Relaxed crystal structures

KGdPd6O8 (Pm-3), relaxed in r2SCAN:
{"group": "Pm-3", "cell": {"a": 5.813}, "sites": [["K", "1a", 0, 0, 0], ["Gd", "1b", 0.5, 0.5, 0.5], ["Pd", "6f", 0.2514, 0, 0.5], ["O", "8i", 0.2612, 0.2612, 0.2612]]}

KNbO3 (R3m), relaxed in r2SCAN:
{"group": "R3m", "cell": {"a": 5.68, "c": 6.985}, "sites": [["K", "3a", 0, 0, 0], ["Nb", "3a", 0, 0, 0.4877], ["O", "9b", 0.1656, 0.3312, 0.3499]]}

KLaNb2O7 (Amm2), relaxed in r2SCAN:
{"group": "Amm2", "cell": {"a": 3.885, "b": 3.896, "c": 22.078}, "sites": [["La", "2a", 0, 0, 0], ["K", "2a", 0, 0, 0.2328], ["Nb", "2b", 0.5, 0, 0.6037], ["Nb", "2b", 0.5, 0, 0.3969], ["O", "2b", 0.5, 0, 0.502], ["O", "2a", 0, 0, 0.5858], ["O", "2a", 0, 0, 0.4176], ["O", "2b", 0.5, 0, 0.0859], ["O", "2b", 0.5, 0, 0.9178], ["O", "2b", 0.5, 0, 0.6846], ["O", "2b", 0.5, 0, 0.3173]]}

KNa2NbO4 (Pc), relaxed in r2SCAN:
{"group": "Pn", "cell": {"a": 7.307, "b": 6.585, "c": 5.836, "beta": 90.55}, "sites": [["Nb", "2a", 0.13, 0.8345, 0], ["Na", "2a", 0.3771, 0.3177, -0.0078], ["Na", "2a", 0.1278, 0.1548, 0.493], ["K", "2a", 0.3876, 0.6639, 0.484], ["O", "2a", 0.1073, 0.8493, 0.314], ["O", "2a", 0.1562, 0.0934, 0.8806], ["O", "2a", 0.9176, 0.7182, 0.8816], ["O", "2a", 0.3355, 0.6724, 0.9435]]}

KNa5Nb2O8 (Pm), relaxed in r2SCAN:
{"group": "Pm", "cell": {"a": 6.122, "b": 7.688, "c": 5.616, "beta": 89.73}, "sites": [["Nb", "1a", 0.825, 0, 0], ["Nb", "1b", 0.1854, 0.5, 0.5104], ["K", "1b", 0.8072, 0.5, 0.9865], ["Na", "1a", 0.1746, 0, 0.4856], ["Na", "2c", 0.3228, 0.24, 0.9897], ["Na", "2c", 0.6748, 0.2481, 0.4923], ["O", "2c", 0.6775, 0.1939, 0.8938], ["O", "2c", 0.3114, 0.2953, 0.3943], ["O", "1a", 0.1147, 0, 0.8959], ["O", "1b", 0.8858, 0.5, 0.4578], ["O", "1b", 0.2217, 0.5, 0.8358], ["O", "1a", 0.823, 0, 0.3309]]}

KNa5Nb2O8 (P-4), relaxed in r2SCAN:
{"group": "P-4", "cell": {"a": 5.105, "c": 10.295}, "sites": [["K", "1a", 0, 0, 0], ["Na", "1b", 0, 0, 0.5], ["Na", "1c", 0.5, 0.5, 0], ["Na", "1d", 0.5, 0.5, 0.5], ["Nb", "2g", 0, 0.5, 0.2618], ["Na", "2g", 0, 0.5, 0.7359], ["O", "4h", 0.2274, 0.3087, 0.1578], ["O", "4h", 0.2036, 0.717, 0.3656]]}

Na3NbO4 (I-42m), relaxed in r2SCAN:
{"group": "I-42m", "cell": {"a": 5.076, "c": 9.854}, "sites": [["Nb", "2a", 0, 0, 0], ["Na", "2b", 0, 0, 0.5], ["Na", "4d", 0, 0.5, 0.25], ["O", "8i", 0.2112, 0.2112, 0.1086]]}

KSr2Nb3O10 (Amm2), relaxed in r2SCAN:
{"group": "Amm2", "cell": {"a": 3.935, "b": 3.941, "c": 30.16}, "sites": [["K", "2a", 0, 0, 0.2367], ["Sr", "2a", 0, 0, 0.0737], ["Sr", "2a", 0, 0, 0.9263], ["Nb", "2b", 0.5, 0, 0.5012], ["Nb", "2b", 0.5, 0, 0.6447], ["Nb", "2b", 0.5, 0, 0.3555], ["O", "2b", 0.5, 0, 0.5666], ["O", "2b", 0.5, 0, 0.4372], ["O", "2b", 0.5, 0, 0.7035], ["O", "2b", 0.5, 0, 0.2975], ["O", "2a", 0, 0, 0.5022], ["O", "2a", 0, 0, 0.6323], ["O", "2a", 0, 0, 0.3702], ["O", "2b", 0.5, 0, 0.0022], ["O", "2b", 0.5, 0, 0.1323], ["O", "2b", 0.5, 0, 0.8704]]}

KNa5Nb2O8 (P1), relaxed in r2SCAN:
{"group": "P1", "cell": {"a": 7.294, "b": 6.425, "c": 5.678, "alpha": 89.93, "beta": 90.14, "gamma": 89.87}, "sites": [["Nb", "1a", 0.13, 0.8345, 0], ["Nb", "1a", 0.6455, 0.1676, 0.491], ["Na", "1a", 0.3822, 0.3198, 0.9821], ["Na", "1a", 0.885, 0.6672, 0.4883], ["Na", "1a", 0.1296, 0.1643, 0.4827], ["Na", "1a", 0.6432, 0.8435, 0.986], ["K", "1a", 0.395, 0.6629, 0.4768], ["Na", "1a", 0.8921, 0.3334, 0.9814], ["O", "1a", 0.1116, 0.8459, 0.3216], ["O", "1a", 0.64, 0.173, 0.8179], ["O", "1a", 0.1351, 0.1071, 0.886], ["O", "1a", 0.667, 0.8969, 0.3878], ["O", "1a", 0.9283, 0.686, 0.8886], ["O", "1a", 0.4244, 0.2741, 0.3821], ["O", "1a", 0.3472, 0.689, 0.9411], ["O", "1a", 0.8449, 0.3257, 0.3898]]}

KBa2Nb3O10 (I-4m2), relaxed in r2SCAN:
{"group": "I-4m2", "cell": {"a": 3.978, "c": 31.968}, "sites": [["K", "2c", 0, 0.5, 0.25], ["Ba", "4e", 0, 0, 0.4293], ["Nb", "2a", 0, 0, 0], ["Nb", "4e", 0, 0, 0.1428], ["O", "4e", 0, 0, 0.0615], ["O", "4e", 0, 0, 0.1977], ["O", "4f", 0, 0.5, 0], ["O", "4f", 0, 0.5, 0.1307], ["O", "4f", 0, 0.5, 0.8697]]}

KBa2Nb3O10 (Amm2), relaxed in r2SCAN:
{"group": "Amm2", "cell": {"a": 3.969, "b": 3.974, "c": 30.881}, "sites": [["K", "2a", 0, 0, 0], ["Ba", "2a", 0, 0, 0.162], ["Ba", "2a", 0, 0, 0.309], ["Nb", "2b", 0.5, 0, 0.5874], ["Nb", "2b", 0.5, 0, 0.7342], ["Nb", "2b", 0.5, 0, 0.8847], ["O", "2a", 0, 0, 0.5988], ["O", "2a", 0, 0, 0.7334], ["O", "2a", 0, 0, 0.8707], ["O", "2b", 0.5, 0, 0.0987], ["O", "2b", 0.5, 0, 0.2334], ["O", "2b", 0.5, 0, 0.3704], ["O", "2b", 0.5, 0, 0.5303], ["O", "2b", 0.5, 0, 0.6696], ["O", "2b", 0.5, 0, 0.797], ["O", "2b", 0.5, 0, 0.941]]}

KAg5Nb2O8 (P-4), relaxed in r2SCAN:
{"group": "P-4", "cell": {"a": 5.065, "c": 10.567}, "sites": [["K", "1a", 0, 0, 0], ["Ag", "1b", 0, 0, 0.5], ["Ag", "1c", 0.5, 0.5, 0], ["Ag", "1d", 0.5, 0.5, 0.5], ["Nb", "2g", 0, 0.5, 0.2598], ["Ag", "2g", 0, 0.5, 0.7407], ["O", "4h", 0.2263, 0.3095, 0.1562], ["O", "4h", 0.2079, 0.7174, 0.361]]}
